Relaxed point defects in Sc5As4S (Immm)

Each is one defect in a periodic cell, named by the atoms that it adds and removes. Nearby atoms may have rearranged, and its site needn't be the most stable one. Unless it was free, the lattice is the bulk crystal's, which may come from another functional.

One S vacancy (As20S4Sc25), relaxed in r2SCAN:
49
Lattice="7.6772 -5.4257 0 -1.9193 2.7128 -9.5861 5.7579 8.1385 9.5861" pbc="T T T"
As -0.005 2.721 -7.698
Sc 3.789 -0.002 -7.639
Sc 5.764 -2.709 -5.759
As 1.918 0 -5.774
As 5.758 0 -5.802
Sc 1.915 2.712 -5.751
Sc 3.843 0.001 -3.835
Sc 7.671 -0.004 -3.828
As -0.001 2.712 -3.784
As 3.84 2.713 -3.812
As 7.677 2.711 -3.812
Sc 3.845 5.433 -3.832
Sc 5.71 -2.715 -1.947
As 1.915 0.01 -1.886
As 5.763 -0.008 -1.888
Sc 1.969 2.714 -1.947
Sc 5.762 2.718 -1.925
Sc 9.597 2.713 -1.931
As 1.912 5.416 -1.89
As 5.759 5.426 -1.891
S 3.841 -2.711 0
Sc 3.839 0 0
Sc 7.675 0.114 0
S 3.836 2.711 0
S 7.676 2.717 0
Sc 3.833 5.415 -0.001
Sc 7.683 5.437 0.001
S 3.839 8.134 0
Sc 3.84 10.737 0
As 5.762 -0.01 1.886
As 9.591 -0.008 1.886
Sc 1.967 2.715 1.947
Sc 5.761 2.717 1.923
Sc 9.596 2.713 1.931
As 5.757 5.426 1.891
As 9.603 5.435 1.89
Sc 5.754 8.133 1.925
Sc 7.681 -0.004 3.824
As 3.839 2.712 3.811
As 7.677 2.712 3.811
As 11.516 2.715 3.812
Sc 3.839 5.433 3.838
Sc 7.67 5.418 3.832
Sc 9.596 2.705 5.748
As 5.758 5.427 5.775
As 9.596 5.426 5.775
Sc 5.754 8.143 5.762
As 11.521 2.721 7.7
Sc 7.674 5.422 7.663
